Relaxed surfaces of LiRh2O4 (P2/m)

Miller indices refer to the conventional cell with roughly a = 5.3 Å, b = 3.0 Å, c = 5.0 Å, beta = 110.6°. A slab's termination, or an adsorbate's site, needn't be the most stable one. Unless it was free, the lattice is the bulk crystal's, which may come from another functional.

A (001) slab with O added as an adsorbate (4 Li, 17 O and 8 Rh atoms), relaxed in RPBE with the first 19 atoms held:
29
Lattice="6.1712 0 0 -3.0856 5.3982 0 0 0 24.3793" pbc="T T F"
Li 4.628 1.471 6.433
O -0.031 0.577 7.404
O 3.117 0.577 7.404
O -1.543 3.253 7.392
O 1.543 3.28 7.518
Rh 0.001 2.369 8.433
Rh 3.085 2.369 8.433
Rh -1.543 5.072 8.4
Rh 1.543 5.061 8.449
O 1.543 1.461 9.368
O 4.628 1.461 9.368
O 0 4.149 9.486
O 3.086 4.149 9.486
Li -1.543 3.549 10.94
Li 1.543 3.549 10.94
O 0 2.95 12.394
O 3.086 2.95 12.394
O 1.543 0.239 12.512
O 4.628 0.239 12.512
Rh 4.638 2.03 13.446
Rh 1.524 2.036 13.487
Rh 0.01 4.729 13.467
Rh 3.078 4.732 13.458
O -1.538 3.816 14.321
O -0.026 1.125 14.484
O 3.11 1.128 14.511
O 1.542 3.833 14.498
Li 4.916 0.036 15.812
O 3.269 1.029 15.913

A (001) slab with Cl added as an adsorbate (1 Cl, 4 Li, 16 O and 8 Rh atoms), relaxed in RPBE with the first 19 atoms held:
29
Lattice="6.1712 0 0 -3.0856 5.3982 0 0 0 24.3793" pbc="T T F"
Li 4.628 1.471 6.433
O -0.031 0.577 7.404
O 3.117 0.577 7.404
O -1.543 3.253 7.392
O 1.543 3.28 7.518
Rh 0.001 2.369 8.433
Rh 3.085 2.369 8.433
Rh -1.543 5.072 8.4
Rh 1.543 5.061 8.449
O 1.543 1.461 9.368
O 4.628 1.461 9.368
O 0 4.149 9.486
O 3.086 4.149 9.486
Li -1.543 3.549 10.94
Li 1.543 3.549 10.94
O 0 2.95 12.394
O 3.086 2.95 12.394
O 1.543 0.239 12.512
O 4.628 0.239 12.512
Rh 1.536 2.031 13.473
Rh 4.636 2.034 13.462
Rh 0.006 4.733 13.475
Rh 3.078 4.733 13.482
O 0.001 1.135 14.408
O 3.086 1.139 14.355
O -1.542 3.827 14.38
O 1.541 3.815 14.509
Li 1.35 4.207 16.423
Cl 3.458 0.608 17.237

A (001) slab with Cl added as an adsorbate (1 Cl, 4 Li, 16 O and 8 Rh atoms), relaxed in RPBE with the first 19 atoms held:
29
Lattice="6.1712 0 0 -3.0856 5.3982 0 0 0 24.3793" pbc="T T F"
Li 4.628 1.471 6.433
O -0.031 0.577 7.404
O 3.117 0.577 7.404
O -1.543 3.253 7.392
O 1.543 3.28 7.518
Rh 0.001 2.369 8.433
Rh 3.085 2.369 8.433
Rh -1.543 5.072 8.4
Rh 1.543 5.061 8.449
O 1.543 1.461 9.368
O 4.628 1.461 9.368
O 0 4.149 9.486
O 3.086 4.149 9.486
Li -1.543 3.549 10.94
Li 1.543 3.549 10.94
O 0 2.95 12.394
O 3.086 2.95 12.394
O 1.543 0.239 12.512
O 4.628 0.239 12.512
Rh 4.628 2.026 13.44
Rh 1.543 2.005 13.496
Rh -0.003 4.744 13.485
Rh 3.088 4.744 13.485
O 1.543 3.807 14.326
O -1.543 3.802 14.358
O -0.042 1.142 14.497
O 3.128 1.142 14.497
Li 4.628 0.902 16.109
Cl 1.543 4.286 17.063

A (001) slab (4 Li, 16 O and 8 Rh atoms), relaxed in RPBE with the first 19 atoms held:
28
Lattice="6.1712 0 0 -3.0856 5.3982 0 0 0 24.3793" pbc="T T F"
Li 4.628 1.471 6.433
O -0.031 0.577 7.404
O 3.117 0.577 7.404
O -1.543 3.253 7.392
O 1.543 3.28 7.518
Rh 0.001 2.369 8.433
Rh 3.085 2.369 8.433
Rh -1.543 5.072 8.4
Rh 1.543 5.061 8.449
O 1.543 1.461 9.368
O 4.628 1.461 9.368
O 0 4.149 9.486
O 3.086 4.149 9.486
Li -1.543 3.549 10.94
Li 1.543 3.549 10.94
O 0 2.95 12.394
O 3.086 2.95 12.394
O 1.543 0.239 12.512
O 4.628 0.239 12.512
Rh 4.629 2.037 13.432
Rh -0.001 4.729 13.447
Rh 3.087 4.73 13.447
Rh 1.543 2.027 13.479
O -1.543 3.818 14.362
O -0.031 1.124 14.477
O 3.116 1.124 14.476
O 1.543 3.844 14.49
Li 4.628 0.225 15.447
